Relaxed surfaces of AgPtBiS2 (Cmc21)

Miller indices refer to the conventional cell with roughly a = 4.0 Å, b = 17.4 Å, c = 6.3 Å. A slab's termination, or an adsorbate's site, needn't be the most stable one. Unless it was free, the lattice is the bulk crystal's, which may come from another functional.

A (010) slab (4 Ag, 4 Bi, 4 Pt and 8 S atoms), relaxed in r2SCAN:
20
Lattice="4.034 0 0 0 6.3795 0 0 0 30.1315" pbc="T T F"
Ag 0 3.025 7.742
S 0 0.626 7.962
S 2.017 4.27 8.495
Pt 2.017 0.099 9.4
Bi 2.017 2.565 10.499
Bi 0 5.781 11.045
Pt 0 3.313 12.123
S 0 1.078 13.01
S 2.017 4.028 13.475
Ag 2.017 0.047 14.314
Ag 2.017 3.236 15.817
S 2.017 0.838 16.656
S 0 4.268 17.122
Pt 0 0.123 18.008
Bi 0 2.591 19.087
Bi 2.017 5.754 19.632
Pt 2.017 3.288 20.732
S 2.017 1.08 21.636
S 0 3.816 22.17
Ag 0 6.215 22.389

A (111) slab (8 Ag, 8 Bi, 8 Pt and 16 S atoms), relaxed in r2SCAN with the first 14 atoms held:
40
Lattice="7.5479 0 0 1.078 8.7598 0 0 0 27.2458" pbc="T T F"
Ag 2.694 0.411 11.949
S 0.879 6.313 11.95
S 4.44 6.788 11.907
Pt 6.533 2.55 12.416
Pt 2.759 5.199 12.941
Ag 6.468 7.354 13.327
Bi 1.075 3.337 13.919
Bi 4.848 3.898 14.03
S 6.058 0.812 14.197
S 2.497 1.236 14.419
S 6.271 5.649 15.294
S 2.284 6.125 15.251
Ag 1.616 8.507 15.294
Pt 4.377 1.887 15.76
S 2.885 3.103 7.248
Bi 5.065 4.528 7.172
Bi 1.311 5.469 7.348
S 6.831 2.679 7.677
S 3.157 6.969 8.363
S 6.787 7.097 8.496
Ag 5.807 0.75 8.998
Pt 1.134 3.381 9.049
Pt 4.931 5.835 9.53
Ag 1.547 7.929 10.098
Bi 3.237 4.041 10.535
Bi 6.973 4.574 10.676
S 0.671 1.524 10.84
S 4.653 1.895 11.043
Pt 0.642 4.536 16.265
Ag 4.347 6.316 16.749
S 3.754 0.037 17.237
Bi 6.353 2.808 17.381
Bi 2.555 3.022 17.479
Pt 1.683 0.476 18.05
Ag 6.737 7.698 18.217
S 7.862 5.57 18.476
S 7.204 0.801 18.913
Pt 5.69 4.924 18.888
Ag 2.661 6.647 18.912
S 3.607 4.422 19.498

A (131) slab (8 Ag, 8 Bi, 8 Pt and 16 S atoms), relaxed in r2SCAN with the first 15 atoms held:
40
Lattice="7.5479 0 0 3.234 9.9992 0 0 0 26.0605" pbc="T T F"
Bi 3.231 3.622 10.901
Ag 5.928 9.778 10.996
Bi 7.004 4.113 11.194
Ag 8.624 7.606 11.687
Pt 6.533 1.639 12.151
S 8.427 5.341 12.971
S 4.44 5.804 13.09
S 9.292 9.405 13.249
Pt 2.759 3.959 13.532
S 5.731 9.73 13.599
Bi 1.075 1.878 13.831
Ag 3.772 8.034 13.926
Bi 4.848 2.369 14.123
Ag 6.468 5.862 14.617
Pt 7.611 9.895 15.081
S 8.536 9.112 6.996
S 7.07 3.877 7.558
S 3.109 3.282 7.776
Ag 4.326 1.139 7.941
Bi 9.175 5.789 7.853
Bi 5.41 5.813 7.997
Pt 7.361 7.85 8.46
Ag 10.013 9.534 8.927
Pt 1.157 3.469 9.245
S 2.975 7.018 9.869
S 0.572 1.064 10.3
S 6.458 7.451 10.476
S 4.638 1.472 10.663
Pt 4.876 5.727 10.657
S 6.252 3.684 15.983
S 7.197 7.686 16.033
S 2.274 4.057 16.156
Pt 8.159 2.353 16.458
Ag 9.315 6.384 16.604
Pt 5.066 7.943 16.839
Bi 6.346 0.33 16.886
Bi 2.616 0.473 17.087
Ag 4.208 3.234 17.454
S 3.044 8.093 17.807
S 4.691 1.158 18.734
